Relaxed structures: Fm-3m Pb(100) on P42/mnm SnO2(100)

6 cells of Pb(100) on 5 of SnO2(100), with [01-3] along [012]; the film is strained by +2.1% and +0.9% in the plane and −2.7% along its normal. The learned potential PET-MAD placed the film on the substrate, for up to three pairs of terminations. DFT then relaxed up to 6 Å on each side of the interface, with the rest of the substrate held and the rest of the film rigid, and the same atoms of each slab alone.

The interface (O80Pb30Sn40), relaxed in r2SCAN+rVV10:
150
Lattice="-6.4097 4.7519 0 -3.2048 -9.5039 0 0 0 44.8" pbc="T T F"
O -3.206 -7.779 7.069
O -6.411 -3.027 7.069
O -3.206 -3.027 7.069
O -6.41 1.725 7.069
O -3.206 1.725 7.069
Sn -4.808 -7.183 8.103
Sn -8.013 -2.431 8.103
Sn -4.808 -2.431 8.103
Sn -1.603 -2.431 8.103
Sn -4.808 2.321 8.103
O -6.41 -6.079 8.962
O -3.205 -6.079 8.962
O -6.41 -1.327 8.962
O -3.205 -1.327 8.962
O -6.41 3.425 8.962
O -8.013 -3.779 9.62
O -4.809 -3.779 9.62
O -1.604 -3.779 9.62
O -4.809 0.973 9.62
O -1.604 0.973 9.62
Sn -3.206 -9.499 10.505
Sn -6.411 -4.747 10.505
Sn -3.206 -4.747 10.505
Sn -6.411 0.005 10.505
Sn -3.206 0.005 10.505
O -8.013 -5.681 11.412
O -4.809 -5.681 11.412
O -8.013 -0.93 11.412
O -4.809 -0.93 11.412
O -1.604 -0.93 11.412
O -3.205 -8.053 11.964
O -6.41 -3.301 11.964
O -3.205 -3.301 11.964
O -6.41 1.451 11.964
O -3.205 1.451 11.964
Sn -4.807 -7.128 12.877
Sn -8.012 -2.376 12.877
Sn -4.807 -2.376 12.877
Sn -1.602 -2.376 12.877
Sn -4.807 2.376 12.877
O -6.41 -6.204 13.8
O -3.205 -6.204 13.8
O -6.41 -1.452 13.8
O -3.205 -1.452 13.8
O -6.41 3.3 13.8
O -8.012 -3.828 14.329
O -4.807 -3.828 14.329
O -1.602 -3.828 14.329
O -4.807 0.923 14.329
O -1.602 0.924 14.329
Sn -6.41 -4.752 15.253
Sn -3.205 -4.752 15.253
Sn -6.41 0 15.253
Sn -3.205 0 15.253
Sn 0 0 15.253
O -8.012 -5.676 16.176
O -4.807 -5.676 16.176
O -8.012 -0.924 16.176
O -4.807 -0.923 16.176
O -1.602 -0.923 16.176
O -3.205 -8.052 16.705
O -6.41 -3.299 16.705
O -3.205 -3.3 16.705
O -6.41 1.452 16.705
O -3.205 1.452 16.705
Sn -4.807 -7.128 17.629
Sn -8.012 -2.376 17.629
Sn -4.807 -2.376 17.629
Sn -1.602 -2.376 17.629
Sn -4.807 2.376 17.629
O -6.41 -6.204 18.552
O -3.205 -6.204 18.552
O -6.41 -1.452 18.552
O -3.205 -1.452 18.552
O -6.41 3.3 18.552
O -8.012 -3.828 19.081
O -4.807 -3.828 19.081
O -1.602 -3.828 19.081
O -4.807 0.923 19.081
O -1.602 0.924 19.081
Sn -6.41 -4.752 20.005
Sn -3.205 -4.752 20.005
Sn -6.41 0 20.005
Sn -3.205 0 20.005
Sn 0 0 20.005
O -8.015 -5.694 20.923
O -4.808 -5.674 20.911
O -8.011 -0.899 20.93
O -4.808 -0.906 20.945
O -1.597 -0.936 20.94
O -3.175 -8.045 21.465
O -6.422 -3.287 21.479
O -3.242 -3.314 21.48
O -6.422 1.425 21.471
O -3.181 1.431 21.456
Sn -4.785 -7.116 22.345
Sn -4.806 2.317 22.348
Sn -1.62 -2.426 22.382
Sn -8.002 -2.3 22.398
Sn -4.829 -2.344 22.406
O -6.434 -6.195 23.215
O -3.228 -6.135 23.282
O -6.404 -1.378 23.348
O -3.176 -1.441 23.302
O -6.401 3.257 23.309
O -1.641 -3.778 23.927
O -8.014 -3.729 23.866
O -4.873 -3.747 23.916
O -4.754 0.982 23.911
O -1.561 1.014 23.863
Sn -9.581 -4.774 24.664
Sn -6.438 -4.824 24.655
Sn -3.167 -0.014 24.738
Sn -3.245 -4.779 24.839
Sn -6.437 -0.007 24.938
O -4.949 -5.763 25.656
O -8.02 -5.374 25.836
O -8.124 -1.061 25.755
O -4.583 -1.003 25.826
O -1.495 -0.545 25.869
Pb -4.123 -2.86 27.159
Pb -5.258 -7.15 27.492
Pb -5.091 0.893 27.595
Pb -1.197 -1.832 27.807
Pb -7.094 -4.409 27.997
Pb -8.483 -1.419 27.998
Pb -5.694 -1.74 29.792
Pb -2.734 -0.421 30.319
Pb -4.517 -5.098 30.386
Pb -4.525 2.829 30.425
Pb -2.906 -8.406 30.493
Pb -7.652 1.029 30.501
Pb -5.322 -7.543 32.685
Pb -2.118 -5.959 32.685
Pb -6.925 -4.375 32.685
Pb -3.72 -2.791 32.685
Pb -0.515 -1.207 32.685
Pb -5.322 0.377 32.685
Pb -2.918 -8.337 35.187
Pb -4.521 -5.169 35.187
Pb -1.316 -3.585 35.187
Pb -6.123 -2.001 35.187
Pb -2.919 -0.417 35.187
Pb -4.521 2.751 35.187
Pb -5.32 -7.546 37.473
Pb -2.116 -5.962 37.473
Pb -6.923 -4.378 37.473
Pb -3.718 -2.795 37.473
Pb -0.513 -1.211 37.473
Pb -5.32 0.374 37.473

The strained slab of Fm-3m Pb(100) alone (Pb30), relaxed in r2SCAN+rVV10:
30
Lattice="-6.4097 4.7519 0 -3.2048 -9.5039 0 0 0 23.04" pbc="T T F"
Pb -5.73 -7.121 6.747
Pb -2.525 -5.537 6.747
Pb -7.333 -3.953 6.747
Pb -4.128 -2.369 6.747
Pb -0.923 -0.785 6.747
Pb -5.73 0.799 6.747
Pb -3.329 -7.914 9.097
Pb -4.932 -4.746 9.097
Pb -1.727 -3.162 9.097
Pb -6.534 -1.578 9.097
Pb -3.329 0.006 9.097
Pb -4.932 3.174 9.097
Pb -5.732 -7.121 11.521
Pb -2.527 -5.537 11.521
Pb -7.334 -3.953 11.521
Pb -4.13 -2.369 11.521
Pb -0.925 -0.784 11.521
Pb -5.732 0.799 11.521
Pb -3.328 -7.915 14.023
Pb -4.931 -4.747 14.023
Pb -1.726 -3.163 14.023
Pb -6.533 -1.579 14.023
Pb -3.328 0.005 14.023
Pb -4.931 3.173 14.023
Pb -5.73 -7.124 16.309
Pb -2.525 -5.54 16.309
Pb -7.332 -3.956 16.309
Pb -4.128 -2.372 16.309
Pb -0.923 -0.788 16.309
Pb -5.73 0.796 16.309
